Relaxed surfaces of MgSeO6H6 (P213)

Miller indices refer to the conventional cell with roughly a = 8.0 Å. A slab's termination, or an adsorbate's site, needn't be the most stable one. Unless it was free, the lattice is the bulk crystal's, which may come from another functional.

A (110) slab (48 H, 8 Mg, 48 O and 8 Se atoms), relaxed in r2SCAN:
112
Lattice="8.1368 0 0 0 11.5072 0 0 0 25.6864" pbc="T T F"
H 6.367 8.141 7.442
O 5.745 8.897 7.476
H 6.282 9.736 7.481
Se 5.381 5.725 7.552
O 6.903 6.393 7.582
O 7.221 11.038 7.71
H 4.051 11.192 7.929
O 5.121 1.175 8.048
H 1.692 2.065 8.007
O 3.427 10.437 8.032
O 5.564 4.211 8.327
Se 6.748 0.935 8.478
H 2.658 10.817 8.487
O 2.349 1.821 8.665
H 8.067 6.256 8.715
Mg 4.191 2.82 8.821
O 4.565 6.653 8.795
Mg 4.223 8.686 8.772
H 0.344 10.517 8.859
H 3.47 5.304 9.315
H 1.137 7.086 9.322
O 3.053 4.418 9.379
O 0.611 6.283 9.443
H 1.866 1.839 9.529
O 0.982 10.606 9.608
H 6.63 4.15 9.714
H 1.422 9.742 9.77
O 2.521 8.366 9.934
O 6.574 0.383 10.127
H 2.433 4.43 10.134
H 5.781 6.705 10.198
O 5.117 9.582 10.334
H 5.681 10.389 10.26
H 7.748 3.247 10.382
O 7.256 4.078 10.472
O 4.612 2.184 10.635
H 5.28 1.469 10.697
O 0.906 1.939 11.011
O 6.329 6.705 11.011
H 4.635 9.593 11.178
Mg 0.008 5.734 11.332
Mg 0.075 11.498 11.311
Se 2.77 7.599 11.444
H 4.067 2.258 11.45
O 1.628 4.398 11.741
H 5.728 6.787 11.769
H 0.124 8.783 11.909
O 1.179 7.379 12.011
O 7.716 9.596 11.96
O 1.851 11.208 12.319
Se 1.366 2.844 12.388
O 3.328 8.894 12.403
H 2.479 0.424 12.474
H 2.31 10.357 12.468
O 2.948 2.28 12.7
H 7.12 9.51 12.722
O 7.016 0.597 12.987
H 3.051 4.874 12.964
H 6.548 2.452 13.212
H 6.379 4.027 13.219
Se 5.434 0.033 13.299
O 7.396 5.49 13.283
O 5.919 3.176 13.367
O 3.647 4.788 13.727
O 5.247 7.005 13.676
H 4.193 5.601 13.777
H 1.659 7.597 13.918
O 5.696 9.986 13.945
H 8.135 0.619 14.236
Se 6.838 6.785 14.243
Mg 4.144 2.886 14.375
Mg 4.077 8.649 14.354
H 0.567 4.791 14.509
O 4.974 0.937 14.675
O 2.261 7.679 14.675
H 1.212 1.408 14.989
O 0.543 0.692 15.051
O 3.187 10.306 15.214
H 3.679 11.137 15.305
H 1.613 3.995 15.427
O 1.048 4.802 15.353
H 1.713 7.678 15.488
O 2.506 2.494 15.559
H 6.501 9.954 15.552
O 6.589 6.018 15.752
H 5.491 4.642 15.916
H 2.561 10.234 15.972
O 5.051 3.778 16.079
H 5.934 1.037 16.157
O 4.679 8.101 16.243
O 7.122 9.966 16.308
H 5.206 7.298 16.364
H 7.538 9.08 16.371
H 4.412 3.867 16.827
Mg 0.122 0.057 16.865
Mg 0.155 5.698 16.914
O 0.496 7.731 16.892
O 6.418 1.056 17.021
H 3.998 8.128 16.971
Se 2.679 1.942 17.208
H 6.727 3.567 17.2
O 1.496 10.173 17.359
O 1.053 1.701 17.638
H 5.76 0.812 17.68
O 7.496 3.947 17.655
H 8.12 3.192 17.757
O 3.153 3.346 17.976
O 2.835 7.991 18.105
Se 1.313 8.659 18.135
H 2.214 4.648 18.206
O 1.676 5.487 18.21
H 2.299 6.243 18.244

A (110) slab (48 H, 8 Mg, 48 O and 8 Se atoms), relaxed in r2SCAN:
112
Lattice="8.1368 0 0 0 11.5072 0 0 0 28.3899" pbc="T T F"
H 0.63 0.176 7.256
H 1.24 5.718 7.785
O 0.493 0.726 8.029
H 1.055 1.538 7.954
H 1.205 4.25 8.345
O 0.675 5.101 8.259
O 2.045 2.868 8.499
O 7.12 9.908 9.037
H 7.617 9.062 9.114
H 6.491 2.035 9.291
H 6.245 9.716 9.397
O 6.372 1.156 9.665
O 0.576 7.728 9.708
Se 2.627 2.034 9.84
Mg 0.021 0.011 9.953
Mg 0.174 5.767 10.117
O 1.538 10.166 10.214
H 5.79 1.269 10.448
H 0.142 3.038 10.538
O 7.656 3.812 10.475
O 1.124 1.65 10.638
O 3.274 3.215 10.874
H 2.452 4.663 10.977
O 1.918 5.495 10.986
H 2.482 6.297 11.048
Se 1.257 8.671 10.966
O 2.815 8.017 11.128
H 7.06 3.764 11.249
H 2.933 10.668 11.309
O 6.892 6.335 11.448
H 6.424 8.172 11.543
O 5.817 8.935 11.532
Se 5.308 5.722 11.683
H 6.349 9.741 11.729
O 7.354 11.171 11.878
O 3.522 10.555 12.081
O 5.25 1.254 12.178
H 4.043 11.368 12.214
H 1.689 1.713 12.341
O 5.629 4.221 12.423
Mg 4.041 8.65 12.649
Se 6.822 1 12.801
Mg 4.032 2.868 12.789
H 8.057 6.281 12.926
O 4.772 6.687 12.978
O 2.303 1.809 13.097
H 0.481 10.6 13.26
H 1.071 7.155 13.564
O 3.158 4.488 13.714
H 3.582 5.361 13.71
O 0.518 6.364 13.691
H 1.797 1.742 13.928
H 6.563 4.171 13.958
O 2.461 8.346 14.075
H 1.582 9.898 14.123
O 0.947 10.646 14.112
O 6.53 0.285 14.315
O 5.016 9.492 14.278
H 5.651 10.239 14.267
H 2.495 4.459 14.432
H 5.866 6.889 14.462
O 4.586 2.267 14.699
H 7.651 3.269 14.68
O 7.227 4.143 14.676
H 5.139 1.476 14.826
H 4.55 9.538 15.13
O 6.371 6.821 15.293
O 0.704 1.943 15.412
H 3.988 2.35 15.464
Mg 8.101 5.762 15.601
Se 2.754 7.63 15.589
Mg 8.109 11.488 15.741
O 1.561 4.409 15.967
H 5.757 6.917 16.049
O 1.182 7.377 16.212
H 8.111 8.769 16.176
O 7.59 9.582 16.309
O 3.286 8.967 16.512
Se 1.239 2.908 16.707
H 2.28 10.397 16.661
H 2.356 0.459 16.846
O 2.824 2.296 16.942
O 1.748 11.202 16.858
H 2.991 4.866 17.141
H 7.002 9.469 17.081
O 6.884 0.613 17.262
H 6.55 2.333 17.342
O 5.987 3.135 17.404
H 6.52 3.968 17.413
Se 5.326 11.466 17.424
O 7.342 5.415 17.516
O 5.193 6.98 17.752
O 3.587 4.819 17.914
H 4.21 5.593 17.852
H 1.722 7.362 17.942
O 5.606 9.972 18.176
Mg 4.242 2.863 18.273
Mg 4.089 8.62 18.437
Se 6.695 6.596 18.55
O 4.644 0.902 18.682
O 2.303 7.475 18.725
H 2.177 10.421 18.993
H 2.423 6.595 19.099
H 3.548 11.076 19.276
O 3.052 10.229 19.353
O 6.114 5.762 19.891
H 5.273 4.381 20.045
O 4.744 3.53 20.131
H 5.123 7.093 20.435
O 4.561 7.905 20.361
H 5.309 2.913 20.604
H 4.698 8.454 21.134
